Relaxed point defects in TiIn4O8 (R3)

Each is one defect in a periodic cell, named by the atoms that it adds and removes. Nearby atoms may have rearranged, and its site needn't be the most stable one. Unless it was free, the lattice is the bulk crystal's, which may come from another functional.

O in place of one Ti atom (In24O49Ti5, charge -2), loosely relaxed in r2SCAN:
78
Lattice="7.0344 -4.0613 5.8832 -7.0344 -4.0613 5.8832 0 -8.1226 -5.8832" pbc="T T T"
In 0.04 -4.108 -2.882
O 1.587 -9.293 -2.405
O -1.825 -8.885 -2.381
O 0.188 -6.209 -2.403
O -3.552 -10.464 -0.816
O 3.784 -10.088 -0.844
O -0.33 -3.956 -0.758
O -0.313 -10.139 -0.466
O 1.786 -7.379 -0.414
O -1.659 -6.879 -0.437
In 1.756 -9.466 -0.171
In 0.221 -5.944 -0.165
Ti -5.332 -9.441 -0.12
In -2.066 -8.969 -0.122
In 3.481 -6.075 -0.019
In -3.592 -6.087 0.097
In 5.521 -9.4 0.232
In -1.713 -2.707 0.206
O -4.032 -8.157 0.292
O 1.991 -11.603 0.506
O 1.964 -4.647 0.64
O 0.26 -2.182 1.023
O 4.923 -11.356 1.082
O -5.283 -10.811 1.072
O 1.842 -9.327 1.907
O 0.096 -5.934 1.894
O -1.447 -9.021 2.021
O -0.25 -11.964 2.095
O 3.436 -6.377 2.109
O -3.335 -5.626 2.12
O -3.165 -12.237 2.234
O 5.083 -8.87 2.344
O -1.898 -3.261 2.328
In 0.203 -14.027 2.75
Ti 1.509 -10.978 2.849
O -2.218 -7.98 2.762
Ti 1.681 -5.349 2.779
In 4.98 -4.96 2.753
In 3.508 -14.179 2.949
In -5.259 -5.373 2.861
In 3.46 -2.071 2.892
In -1.538 -5.286 3.048
In -5.017 -11.259 3.137
In -0.212 -2.167 3.104
In -1.741 -10.872 3.201
In 5.168 -10.89 3.183
In 3.171 -8.218 3.151
O 1.97 -12.756 3.447
O 3.016 -4.083 3.514
O 0.387 -4.192 3.729
O 3.136 -10.385 3.8
O -3.541 -9.984 3.8
O -1.377 -7.373 3.806
O -5.223 -7.387 3.866
O 1.746 -6.713 3.997
O 0.303 -10.394 4.054
O 0.074 -14.027 4.831
O 5.078 -5.055 4.837
O -5.302 -5.091 4.924
O -1.958 -4.894 5.177
O -1.883 -11.52 5.348
O 3.792 -8.082 5.253
Ti -5.519 -6.941 5.68
Ti 3.774 -3.961 5.733
In -0.012 -4.103 5.846
In -1.823 -6.904 5.991
In -0.214 -10.373 6.133
In 1.981 -7.195 6.093
In -3.838 -4.19 6.059
O 1.516 -9.272 6.424
O -1.831 -8.934 6.389
O 0.177 -6.168 6.392
O -3.842 -6.4 6.626
O 3.441 -5.652 6.696
O 0.42 -12.388 6.771
O 1.814 -7.293 8.34
O -1.634 -6.923 8.309
O -0.286 -10.151 8.356

O in place of one Ti atom (In24O49Ti5, charge -4), loosely relaxed in r2SCAN:
78
Lattice="7.0344 -4.0613 5.8832 -7.0344 -4.0613 5.8832 0 -8.1226 -5.8832" pbc="T T T"
In 1.973 -7.269 -2.749
O 1.584 -9.341 -2.479
O -1.864 -8.903 -2.456
O 0.151 -6.222 -2.418
O -3.816 -10.452 -1.009
O 3.804 -10.062 -0.843
O -0.345 -3.985 -0.773
O -0.183 -9.995 -0.643
O 1.796 -7.365 -0.415
O -1.655 -6.932 -0.429
In -2.134 -9.015 -0.261
Ti -5.329 -9.455 -0.16
In 1.809 -9.448 -0.214
In 0.22 -5.948 -0.174
In -0.204 -11.982 0.102
In -3.583 -6.084 0.109
In 5.499 -9.303 0.207
In -1.721 -2.731 0.188
In -3.661 -12.13 0.313
O -4.063 -8.14 0.265
O 1.978 -11.6 0.398
O 1.939 -4.617 0.683
O -2.073 -10.565 1.018
O 0.239 -2.146 0.983
O 4.898 -11.323 1.062
O -5.276 -10.773 1.089
O 1.834 -9.322 1.882
O 0.101 -6.002 1.882
O 3.428 -6.37 2.076
O -3.293 -5.755 2.165
O -0.174 -11.878 2.255
O 5.08 -8.831 2.33
O -1.906 -3.323 2.306
O -3.2 -12.312 2.44
In 0.218 -13.954 2.768
Ti 1.661 -5.325 2.779
In 4.987 -4.975 2.764
Ti 1.483 -10.925 2.908
In -5.21 -5.335 2.918
In 3.484 -2.104 2.898
In -6.962 -8.162 2.998
In 5.152 -10.885 3.149
In -1.816 -10.551 3.103
In 3.17 -8.201 3.137
In -1.504 -5.42 3.113
In -0.211 -2.214 3.063
O 1.993 -12.702 3.413
O 3.039 -4.089 3.541
O -1.939 -8.354 3.589
O -3.748 -9.908 3.746
O 0.384 -4.224 3.736
O 3.181 -10.343 3.807
O -5.233 -7.323 3.908
O 1.785 -6.7 3.99
O 0.392 -10.232 4.117
O -0.97 -7.33 4.12
O 0.048 -14 4.838
O 5.087 -5.066 4.841
O -5.129 -5.037 5.003
O -1.961 -4.844 5.175
O -1.889 -11.414 5.281
O 3.77 -8.08 5.27
Ti -5.452 -6.853 5.713
Ti 3.738 -3.944 5.712
In -3.553 -10.037 5.802
In -0.223 -10.327 6.144
In 1.908 -7.163 6.066
In -1.736 -6.864 6.057
O 1.539 -9.255 6.469
O -1.835 -8.915 6.469
O 0.21 -5.973 6.462
O -3.774 -6.42 6.644
O 3.425 -5.655 6.653
O 0.382 -12.348 6.765
O 1.778 -7.295 8.303
O -1.58 -6.93 8.343
O -0.249 -10.125 8.395
In 3.481 -6.06 8.734

O in place of one Ti atom (In24O49Ti5, charge -1, atomic moments summing to 0.9 μB), loosely relaxed in r2SCAN:
78
Lattice="7.0344 -4.0613 5.8832 -7.0344 -4.0613 5.8832 0 -8.1226 -5.8832" pbc="T T T"
In 0.04 -4.098 -2.876
O 1.571 -9.261 -2.389
O -1.829 -8.88 -2.412
O 0.2 -6.194 -2.398
O -3.561 -10.489 -0.848
O 3.77 -10.07 -0.831
O -0.331 -3.956 -0.754
O -0.327 -10.128 -0.452
O 1.81 -7.345 -0.423
O -1.649 -6.89 -0.445
In 1.747 -9.437 -0.158
In -2.093 -8.987 -0.207
Ti 3.769 -12.068 -0.143
Ti -5.343 -9.44 -0.11
In 0.217 -5.938 -0.148
In -3.585 -6.099 0.082
In 5.52 -9.404 0.242
O -4.011 -8.169 0.295
O 1.982 -11.566 0.55
O 1.951 -4.66 0.677
O 0.247 -2.161 1.009
O 4.923 -11.35 1.081
O -5.272 -10.807 1.078
O 1.822 -9.292 1.921
O 0.061 -5.943 1.927
O -1.484 -9.039 2.002
O -0.259 -11.988 2.084
O 3.462 -6.355 2.117
O -3.304 -5.71 2.134
O -3.177 -12.249 2.243
O -1.915 -3.235 2.308
O 5.091 -8.868 2.35
In 0.226 -14.04 2.762
Ti 1.526 -10.971 2.831
O -2.229 -8.105 2.76
Ti 1.688 -5.339 2.778
In 4.992 -4.955 2.767
In 3.491 -14.161 2.922
In -5.241 -5.388 2.854
In 3.427 -2.074 2.918
In -1.544 -5.2 3.041
In -5.002 -11.225 3.146
In 3.181 -8.209 3.147
In -0.211 -2.14 3.082
In -1.714 -10.99 3.246
In 5.184 -10.882 3.178
O 1.964 -12.757 3.444
O 3.002 -4.079 3.538
O -1.44 -7.536 3.694
O 0.376 -4.167 3.724
O 3.139 -10.389 3.784
O -3.46 -9.964 3.784
O -5.213 -7.401 3.885
O 0.292 -10.414 4.038
O 1.736 -6.711 3.983
O 0.072 -14.026 4.84
O 5.081 -5.03 4.843
O -5.297 -5.1 4.915
O 3.793 -8.084 5.249
O -1.954 -4.944 5.153
O -1.882 -11.517 5.391
Ti -5.527 -6.935 5.681
In 0.008 -4.095 5.842
In -3.543 -10.104 5.871
In -0.196 -10.368 6.133
In 1.983 -7.202 6.08
In -1.827 -6.855 6.105
In 5.317 -6.753 6.069
In -3.853 -4.189 6.061
O -1.808 -8.893 6.346
O 1.539 -9.28 6.416
O 0.184 -6.166 6.394
O -3.857 -6.393 6.65
O 3.42 -5.64 6.675
O 0.437 -12.383 6.78
O -0.279 -10.142 8.344
O 1.821 -7.314 8.326
O -1.64 -6.914 8.341

O in place of one Ti atom (In24O49Ti5, charge -3, atomic moments summing to 0.8 μB), loosely relaxed in r2SCAN:
78
Lattice="7.0344 -4.0613 5.8832 -7.0344 -4.0613 5.8832 0 -8.1226 -5.8832" pbc="T T T"
In 0.066 -4.09 -2.874
O 1.585 -9.269 -2.441
O -1.865 -8.885 -2.411
O 0.188 -6.196 -2.391
O -3.821 -10.472 -1.003
O 3.786 -10.079 -0.805
O -0.337 -3.961 -0.759
O -0.179 -10.007 -0.615
O 1.821 -7.324 -0.412
O -1.654 -6.911 -0.427
In 1.801 -9.418 -0.187
In -2.118 -9.015 -0.208
In 0.218 -5.928 -0.153
Ti 3.733 -12.057 -0.129
Ti -5.31 -9.475 -0.131
In -0.178 -12.024 0.073
In 5.523 -9.356 0.233
In -3.667 -12.142 0.323
O -4.048 -8.147 0.276
O 1.962 -11.562 0.542
O 1.951 -4.63 0.707
O -2.082 -10.598 1.041
O 0.244 -2.135 1
O 4.911 -11.343 1.091
O -5.245 -10.774 1.134
O 1.811 -9.273 1.899
O 0.061 -5.936 1.908
O 3.457 -6.349 2.124
O -3.324 -5.706 2.138
O -0.19 -11.997 2.215
O -1.91 -3.241 2.296
O 5.09 -8.851 2.351
O -3.203 -12.341 2.466
In 0.226 -14.017 2.778
Ti 1.49 -10.953 2.836
Ti 1.648 -5.326 2.798
In 5.002 -4.977 2.784
In 3.474 -14.141 2.86
In -5.224 -5.335 2.925
In 3.437 -2.124 2.942
O -1.501 -8.276 2.963
In -1.78 -10.782 3.11
In 3.172 -8.205 3.143
In -1.553 -5.229 3.057
In -0.201 -2.141 3.079
In -4.99 -11.239 3.184
In 5.166 -10.878 3.187
O 1.996 -12.696 3.397
O 3.001 -4.1 3.591
O 3.144 -10.349 3.795
O -3.551 -9.848 3.791
O 0.363 -4.187 3.753
O -5.219 -7.333 3.915
O -1.43 -7.313 3.885
O 0.286 -10.302 4.027
O 1.707 -6.741 3.968
O 0.077 -14.03 4.852
O 5.09 -5.026 4.861
O -5.129 -5.044 5.012
O -1.963 -4.903 5.17
O -1.896 -11.474 5.345
O 3.776 -8.067 5.256
Ti -5.459 -6.856 5.724
In -3.535 -10.064 5.861
In 3.435 -10.151 5.975
In -0.202 -10.374 6.117
In 1.925 -7.183 6.059
In -1.779 -6.852 6.12
In 5.316 -6.76 6.057
O 1.522 -9.265 6.416
O -1.797 -8.905 6.404
O 0.178 -6.06 6.414
O 3.397 -5.649 6.646
O -3.796 -6.409 6.682
O 0.405 -12.372 6.784
O 1.791 -7.306 8.29
O -0.243 -10.124 8.379
O -1.609 -6.949 8.371

O in place of one Ti atom (In24O49Ti5, charge +1, atomic moments summing to 0.8 μB), loosely relaxed in r2SCAN:
78
Lattice="7.0344 -4.0613 5.8832 -7.0344 -4.0613 5.8832 0 -8.1226 -5.8832" pbc="T T T"
In 0.019 -4.057 -2.874
In -0.229 -10.269 -2.754
O 1.558 -9.264 -2.367
O -1.832 -8.883 -2.417
O 0.23 -6.132 -2.392
O -3.581 -10.516 -0.868
O 3.76 -10.064 -0.802
O -0.263 -3.928 -0.743
O 1.852 -7.312 -0.465
O -1.638 -6.904 -0.475
O -0.336 -10.133 -0.438
In -2.111 -9.001 -0.229
Ti 3.771 -12.064 -0.128
In 1.742 -9.424 -0.145
In 0.211 -5.958 -0.15
In 3.505 -6.06 0.042
Ti 1.483 -2.909 -0.047
In 5.515 -9.401 0.25
O -4.016 -8.188 0.286
O 1.987 -11.555 0.61
O 1.959 -4.641 0.723
O -5.286 -10.872 1.022
O 4.938 -11.354 1.081
O 0.254 -2.123 1.053
O 1.809 -9.266 1.923
O 0.071 -5.96 1.922
O -1.528 -9.051 1.996
O -0.259 -12.004 2.073
O 3.477 -6.34 2.149
O -3.277 -5.762 2.105
O -3.195 -12.212 2.289
O -1.915 -3.24 2.283
O 5.095 -8.856 2.35
In -5.232 -5.346 2.73
In 0.223 -14.043 2.759
Ti 1.541 -10.982 2.799
O -2.263 -8.153 2.79
Ti 1.701 -5.339 2.819
In 5.014 -4.947 2.79
In 3.491 -14.143 2.903
In -1.541 -5.193 3.028
In 3.432 -2.059 2.968
In -5.042 -11.246 3.102
In 3.182 -8.218 3.145
In -1.686 -11.009 3.235
In 5.2 -10.88 3.162
O 1.95 -12.773 3.47
O 2.991 -4.077 3.573
O -1.45 -7.566 3.658
O 0.356 -4.179 3.733
O 3.143 -10.408 3.754
O -3.463 -9.914 3.79
O 0.286 -10.418 4.01
O -5.087 -7.274 3.957
O 1.725 -6.723 3.984
O 0.05 -14.013 4.835
O -5.354 -5.207 4.835
O 5.1 -5.027 4.856
O -1.981 -4.97 5.146
O 3.807 -8.093 5.237
O -1.908 -11.503 5.362
Ti 1.681 -13.509 5.736
In 0.022 -4.106 5.845
In 3.461 -10.177 5.923
In -3.843 -4.202 6.049
In -0.19 -10.369 6.096
In 1.985 -7.192 6.063
In -1.83 -6.847 6.132
In 5.306 -6.754 6.057
O -1.815 -8.888 6.334
O 1.551 -9.284 6.387
O 0.181 -6.172 6.398
O -3.89 -6.335 6.693
O 3.414 -5.643 6.664
O 0.438 -12.383 6.783
O -0.252 -10.138 8.324
O 1.828 -7.312 8.318
O -1.656 -6.911 8.343

O in place of one In atom (In23O49Ti6, charge +1), loosely relaxed in r2SCAN:
78
Lattice="7.0344 -4.0613 5.8832 -7.0344 -4.0613 5.8832 0 -8.1226 -5.8832" pbc="T T T"
In 0.005 -4.07 -2.879
O 1.527 -9.312 -2.423
O 0.2 -6.178 -2.392
O -1.874 -8.985 -2.347
O -3.643 -10.712 -0.835
O 3.759 -10.116 -0.835
O -0.238 -3.978 -0.791
O -0.267 -10.171 -0.485
O 1.877 -7.353 -0.491
O -1.638 -6.944 -0.491
In 1.773 -9.455 -0.2
In 0.216 -6.009 -0.17
In -1.971 -9.027 -0.114
In 3.513 -6.075 0.011
Ti 1.612 -3.025 -0.027
In 5.447 -9.352 0.204
O -3.939 -8.267 0.439
O 2.029 -11.608 0.578
O 1.911 -4.727 0.701
O 0.314 -2.184 0.969
O 4.942 -11.395 1.074
O -5.439 -10.607 1.159
O 1.817 -9.324 1.886
O 0.074 -6.047 1.909
O -1.904 -9.144 1.982
O -0.18 -12.005 2.081
O 3.455 -6.387 2.128
O -3.289 -6.12 2.101
O 5.095 -8.885 2.296
O -1.928 -3.353 2.255
O -3.189 -12.141 2.609
In -5.245 -5.361 2.703
In 0.214 -14.037 2.774
Ti 1.534 -11.009 2.776
Ti 1.699 -5.405 2.797
In 4.98 -4.922 2.761
Ti -3.13 -8.047 2.889
In 3.435 -2.004 2.881
In -5.03 -11.274 3.1
In 5.227 -10.949 3.135
In 3.186 -8.258 3.105
In -1.509 -5.324 3.056
In -0.224 -2.23 3.084
In -1.647 -10.904 3.156
O 1.994 -12.825 3.478
O 3.002 -4.09 3.502
O 3.176 -10.462 3.716
O 0.399 -4.234 3.711
O -3.728 -9.555 3.819
O -5.036 -7.149 3.9
O 0.331 -10.384 4.005
O -1.962 -7.324 4.019
O 1.722 -6.785 3.974
O -0.001 -13.986 4.845
O 5.123 -5.048 4.832
O -4.816 -4.514 4.988
O -1.881 -4.813 5.125
O 3.821 -8.153 5.215
O -1.912 -11.428 5.288
O -3.796 -3.943 5.527
Ti 3.797 -3.952 5.714
Ti 1.566 -13.446 5.844
In 3.446 -10.234 5.83
In 0.066 -4.114 5.847
In 1.993 -7.214 6.026
In 5.341 -6.808 6.001
In -0.23 -10.288 6.085
In -1.848 -6.803 6.09
O 1.59 -9.311 6.394
O -1.83 -8.9 6.427
O 0.197 -6.187 6.401
O -3.881 -6.471 6.637
O 3.445 -5.704 6.612
O 0.403 -12.24 6.781
O 1.848 -7.358 8.313
O -1.649 -6.872 8.324
O -0.236 -10.094 8.398
In 3.502 -6.026 8.697

O in place of one In atom (In23O49Ti6, charge -1), loosely relaxed in r2SCAN:
78
Lattice="7.0344 -4.0613 5.8832 -7.0344 -4.0613 5.8832 0 -8.1226 -5.8832" pbc="T T T"
In -3.423 -10.116 -2.922
O 1.458 -9.381 -2.774
O 0.206 -6.099 -2.39
O -1.928 -8.823 -2.34
O 3.671 -10.021 -0.861
O -3.606 -10.434 -0.802
O -0.157 -3.744 -0.76
O 1.86 -7.408 -0.617
O -1.606 -6.838 -0.452
O -0.233 -10.108 -0.23
In -1.99 -9.004 -0.235
In 0.257 -5.904 -0.188
In 1.711 -9.468 -0.147
In -0.02 -12.168 0.028
In -3.859 -12.277 0.202
In 5.485 -9.359 0.172
In -1.681 -2.688 0.274
O 2.025 -4.648 0.429
O -4.036 -8.136 0.576
O 2.023 -11.601 0.656
O 4.934 -11.304 1.006
O -5.312 -10.788 1.032
O 0.421 -1.93 1.051
O 1.862 -9.295 1.924
O -1.96 -9.116 1.889
O 0.126 -5.934 1.87
O 3.435 -6.377 2.11
O -0.233 -12.023 2.164
O -3.267 -6.076 2.15
O -2.089 -3.465 2.171
O -3.248 -12.186 2.337
O 5.101 -8.863 2.313
O 0.562 -2.247 2.443
In 0.243 -14.053 2.784
Ti 1.534 -10.981 2.822
Ti -3.175 -8.011 2.811
In -5.231 -5.33 2.754
In 4.984 -4.985 2.787
In -7.017 -8.115 2.947
Ti 1.63 -5.427 2.942
In 3.456 -2.107 2.91
In -5.055 -11.199 3.076
In 5.198 -10.91 3.13
In -1.701 -10.845 3.116
In -1.505 -5.214 3.125
In 3.209 -8.235 3.155
O 1.966 -12.752 3.593
O -5.001 -7.514 3.631
O 3.023 -4.125 3.6
O -3.564 -9.723 3.75
O 3.146 -10.398 3.783
O 0.405 -4.527 3.937
O 0.293 -10.304 3.991
O -2.008 -7.294 3.996
O 1.734 -6.888 4.028
O -5.169 -5.212 4.821
O 0.055 -14.048 4.852
O 5.115 -5.083 4.869
O -1.909 -11.468 5.238
O 3.867 -8.096 5.251
O -1.977 -4.809 5.281
Ti -5.378 -6.983 5.584
Ti 1.718 -13.451 5.707
Ti 3.751 -3.97 5.74
In -3.507 -10.162 5.874
In 3.496 -10.152 5.894
In -0.185 -10.33 6.07
In 2.033 -7.176 6.111
In -1.778 -6.86 6.074
O 1.597 -9.276 6.434
O -1.796 -8.937 6.418
O 0.212 -6.167 6.457
O 0.384 -12.334 6.706
O -3.853 -6.393 6.664
O 3.446 -5.628 6.702
O -1.638 -6.931 8.347
O -0.228 -10.122 8.351
O 1.882 -7.296 8.358

O in place of one In atom (In23O49Ti6, charge -3), loosely relaxed in r2SCAN:
78
Lattice="7.0344 -4.0613 5.8832 -7.0344 -4.0613 5.8832 0 -8.1226 -5.8832" pbc="T T T"
In -3.445 -10.109 -2.946
In 1.998 -7.217 -2.714
O 1.603 -9.224 -2.358
O 0.221 -6.128 -2.376
O -1.914 -8.861 -2.325
O -3.642 -10.442 -0.822
O 3.78 -10.084 -0.817
O -0.197 -3.806 -0.779
O -1.611 -6.84 -0.455
O 1.871 -7.31 -0.429
In 1.692 -9.436 -0.242
In -2.011 -9.01 -0.22
In 0.266 -5.891 -0.152
Ti 3.769 -12.056 -0.142
O -0.277 -10.103 -0.064
Ti -5.309 -9.417 -0.141
In -0.012 -12.155 0.011
Ti 1.505 -2.862 -0.041
In -3.868 -12.28 0.195
In 5.514 -9.369 0.194
In -1.71 -2.679 0.264
O -4.047 -8.12 0.493
O 2.023 -11.593 0.63
O 2.029 -4.687 0.563
O 0.203 -1.74 0.959
O 4.956 -11.342 1.058
O -5.286 -10.753 1.097
O 0.7 -2.935 1.636
O 1.924 -9.312 1.863
O -2.013 -9.084 1.899
O 0.074 -5.98 1.906
O 3.501 -6.371 2.143
O -3.253 -6.078 2.14
O -0.213 -12.024 2.166
O -2.156 -3.481 2.156
O -3.179 -12.16 2.269
O 5.121 -8.875 2.318
In 0.23 -14.048 2.784
Ti 1.549 -10.974 2.771
In -5.225 -5.361 2.793
In 4.999 -4.941 2.79
Ti -3.216 -7.999 2.868
Ti 1.643 -5.388 2.878
In 3.334 -2.072 2.93
In -6.989 -8.136 2.957
In 5.235 -10.936 3.149
In -1.695 -10.824 3.091
In 3.217 -8.232 3.126
In -1.499 -5.195 3.121
O 1.977 -12.745 3.519
O -4.999 -7.536 3.537
O 3.025 -4.119 3.579
O 3.156 -10.402 3.774
O -3.558 -9.744 3.782
O 0.436 -4.495 3.917
O 0.305 -10.279 3.964
O -2.025 -7.283 4.031
O 1.751 -6.868 3.99
O -5.214 -5.203 4.846
O 0.087 -14.077 4.859
O 5.112 -5.046 4.865
O -1.89 -11.465 5.237
O 3.855 -8.09 5.232
O -1.968 -4.78 5.248
In -3.489 -10.125 5.902
In 3.498 -10.135 5.891
In -0.174 -10.329 6.058
In 2.013 -7.164 6.081
In -1.813 -6.822 6.096
O 1.599 -9.27 6.435
O -1.765 -8.91 6.422
O 0.196 -6.159 6.443
O 0.382 -12.331 6.7
O -3.829 -6.341 6.673
O 3.424 -5.632 6.68
O -0.235 -10.125 8.348
O 1.852 -7.312 8.346
O -1.669 -6.885 8.362

O in place of one In atom (In23O49Ti6, charge -5), loosely relaxed in r2SCAN:
78
Lattice="7.0344 -4.0613 5.8832 -7.0344 -4.0613 5.8832 0 -8.1226 -5.8832" pbc="T T T"
In 0.089 -4.188 -2.899
In -1.767 -6.924 -2.76
O 1.585 -9.383 -2.432
O -1.84 -8.999 -2.426
O 0.248 -6.298 -2.399
O -0.422 -4.121 -0.859
O -3.74 -10.385 -0.84
O 3.843 -10.13 -0.799
O -0.262 -10.181 -0.53
O 1.922 -7.385 -0.475
O -1.584 -6.98 -0.53
In 1.798 -9.493 -0.249
In -2.086 -9.089 -0.2
In 0.278 -5.957 -0.131
In 3.59 -6.093 0.106
In -1.64 -2.787 0.138
Ti -5.185 -9.736 0.208
O -3.977 -8.091 0.325
O 2.017 -11.62 0.447
O 2.007 -4.918 0.923
O -5.619 -11.566 0.992
O 4.989 -11.439 1.039
O 0.078 -1.942 1.076
O 1.86 -9.328 1.819
O -4.551 -9.654 1.939
O -1.852 -9.157 1.85
O 0.041 -6.112 1.937
O -0.213 -11.977 2.048
O -3.232 -6.051 2.003
O 3.631 -6.448 2.209
O 5.129 -8.97 2.287
O -1.919 -3.431 2.28
In -5.22 -5.452 2.647
In 0.281 -14.054 2.743
O -3.075 -12.215 2.72
Ti 1.533 -11.027 2.695
Ti -3.378 -8.178 2.687
Ti 1.738 -5.381 2.729
In -3.517 -2.105 2.929
In 3.532 -2.058 2.948
O 2.06 -12.752 3.059
In -4.914 -11.297 3.148
In 3.233 -8.293 3.096
In -1.527 -5.444 3.111
In -0.232 -2.278 3.125
In -1.652 -10.804 3.177
O -5.008 -7.486 3.284
O 3.113 -4.127 3.573
O 3.191 -10.443 3.674
O 0.484 -4.231 3.659
O 1.759 -6.855 3.916
O 0.351 -10.408 3.99
O -3.367 -9.678 3.994
O -2.153 -7.345 3.96
O -5.609 -4.997 4.588
O 0.234 -14.119 4.828
O 5.179 -5.094 4.821
O -1.84 -4.846 5.11
O 3.808 -8.128 5.221
O -1.85 -11.519 5.365
Ti 3.818 -4.033 5.695
In 3.522 -10.177 5.791
In 0.003 -4.153 5.811
In -1.412 -13.511 6.049
In 1.982 -7.209 5.996
In -1.972 -6.795 5.99
In -0.166 -10.438 6.088
O 1.578 -9.324 6.329
Ti -5.447 -5.169 6.286
O -1.744 -8.876 6.437
O 0.193 -6.215 6.393
O 3.491 -5.719 6.624
O 0.403 -12.471 6.731
O -3.931 -6.199 6.736
O 1.883 -7.385 8.222
O -0.244 -10.228 8.286
O -1.59 -6.904 8.329
In -1.935 -9.017 8.638

O in place of one In atom (In23O49Ti6, charge -2, atomic moments summing to 0.9 μB), loosely relaxed in r2SCAN:
78
Lattice="7.0344 -4.0613 5.8832 -7.0344 -4.0613 5.8832 0 -8.1226 -5.8832" pbc="T T T"
In -3.443 -10.105 -2.947
O 1.632 -9.246 -2.398
O 0.223 -6.118 -2.367
O -1.934 -8.843 -2.32
O -3.629 -10.437 -0.821
O 3.779 -10.078 -0.807
O -0.193 -3.782 -0.722
O 1.866 -7.318 -0.455
O -1.617 -6.832 -0.446
In 1.701 -9.442 -0.252
In -2.01 -9.003 -0.221
In 0.263 -5.9 -0.153
Ti 3.766 -12.061 -0.137
O -0.27 -10.103 -0.111
Ti -5.314 -9.431 -0.145
In -0.006 -12.157 0.008
In -3.816 -12.255 0.211
In 5.51 -9.369 0.203
O -4.058 -8.14 0.533
O 2.026 -4.649 0.504
O 2.03 -11.602 0.627
O 0.219 -1.768 0.842
O 4.962 -11.349 1.056
O -5.294 -10.79 1.084
O 0.701 -2.674 1.738
O 1.893 -9.317 1.857
O -1.993 -9.074 1.907
O 0.094 -5.948 1.903
O 3.476 -6.366 2.138
O -3.273 -6.087 2.149
O -2.121 -3.468 2.144
O -0.212 -12.019 2.159
O -3.155 -12.15 2.275
O 5.115 -8.872 2.335
In 0.239 -14.039 2.789
Ti 1.541 -10.977 2.78
In -5.234 -5.346 2.771
In 4.996 -4.954 2.795
Ti -3.197 -8.005 2.867
Ti 1.645 -5.399 2.908
In -6.994 -8.133 2.974
In 3.412 -2.054 2.951
In -1.683 -10.822 3.104
In 3.19 -8.243 3.108
In -1.504 -5.2 3.119
In -5.032 -11.278 3.158
In 5.221 -10.925 3.155
O 1.967 -12.756 3.536
O 3.032 -4.112 3.598
O -5.012 -7.508 3.66
O 3.144 -10.41 3.765
O -3.565 -9.733 3.77
O 0.426 -4.474 3.904
O 0.304 -10.286 3.975
O -2.021 -7.291 4.032
O 1.729 -6.87 4
O -5.127 -5.202 4.834
O 0.079 -14.072 4.866
O 5.115 -5.082 4.872
O -1.897 -11.465 5.246
O 3.803 -8.132 5.215
O -1.959 -4.795 5.248
Ti -5.446 -6.926 5.697
In 3.468 -10.176 5.886
In -3.495 -10.127 5.896
In -0.19 -10.346 6.069
In 1.978 -7.185 6.089
In -1.798 -6.835 6.101
In 5.225 -6.809 6.084
O 1.581 -9.287 6.438
O -1.774 -8.918 6.431
O 0.192 -6.154 6.447
O 0.382 -12.346 6.722
O -3.844 -6.354 6.681
O 3.407 -5.653 6.67
O 1.856 -7.311 8.347
O -0.231 -10.134 8.37
O -1.653 -6.899 8.363

O in place of one In atom (In23O49Ti6, charge -4, atomic moments summing to 0.9 μB), loosely relaxed in r2SCAN:
78
Lattice="7.0344 -4.0613 5.8832 -7.0344 -4.0613 5.8832 0 -8.1226 -5.8832" pbc="T T T"
In 3.519 -10.153 -2.913
In 0.081 -4.169 -2.905
In -1.767 -6.931 -2.751
O 1.576 -9.344 -2.439
O -1.854 -9.005 -2.413
O 0.279 -6.275 -2.417
O -3.754 -10.481 -0.885
O -0.419 -4.13 -0.86
O 3.828 -10.106 -0.795
O -0.277 -10.176 -0.517
O 1.914 -7.375 -0.476
O -1.594 -7.009 -0.523
In 1.779 -9.477 -0.243
In -2.122 -9.139 -0.183
In 0.277 -5.958 -0.116
Ti -5.259 -9.853 0.055
O -4.119 -8.155 0.057
In 3.589 -6.123 0.134
In -1.631 -2.78 0.123
In 5.586 -9.44 0.188
O 2.015 -11.612 0.453
O 2.016 -4.927 0.936
O -5.617 -11.521 1.03
O 4.976 -11.431 1.044
O 0.084 -1.923 1.071
O -4.41 -9.481 1.702
O 1.873 -9.338 1.83
O -1.853 -9.079 1.881
O 0.042 -6.115 1.949
O -0.217 -11.975 2.042
O -3.207 -6.117 2.028
O 3.64 -6.453 2.233
O 5.117 -8.977 2.317
O -1.912 -3.428 2.26
O -3.103 -12.163 2.669
Ti 1.541 -11.029 2.705
In -5.21 -5.465 2.666
Ti 1.749 -5.376 2.741
Ti -3.289 -8.149 2.893
In -3.515 -2.106 2.892
O 2.041 -12.773 3.07
In -4.912 -11.238 3.116
In 3.226 -8.298 3.119
In -1.502 -5.41 3.116
In -0.232 -2.261 3.127
In -1.637 -10.806 3.158
O -4.987 -7.503 3.32
O 3.113 -4.117 3.585
O 3.183 -10.46 3.705
O 0.484 -4.214 3.656
O 1.758 -6.854 3.926
O 0.342 -10.399 3.984
O -3.448 -9.707 3.989
O -2.09 -7.357 4.047
O -5.552 -5 4.623
O 0.189 -14.165 4.801
O 5.192 -5.079 4.823
O -1.833 -4.852 5.114
O 3.814 -8.137 5.237
O -1.857 -11.509 5.335
Ti 3.81 -4.03 5.694
In 3.547 -10.178 5.82
In 0.018 -4.148 5.802
In 1.982 -7.229 5.996
In -0.156 -10.456 6.087
In -1.949 -6.77 6.064
O 1.605 -9.361 6.346
Ti -5.43 -5.169 6.319
O -1.753 -8.886 6.442
O 0.203 -6.213 6.396
O 3.484 -5.717 6.61
O 0.364 -12.516 6.719
O -3.931 -6.198 6.76
O 1.881 -7.405 8.215
O -0.228 -10.221 8.291
O -1.605 -6.882 8.33
In -1.936 -9.012 8.642
In 0.285 -5.934 8.596
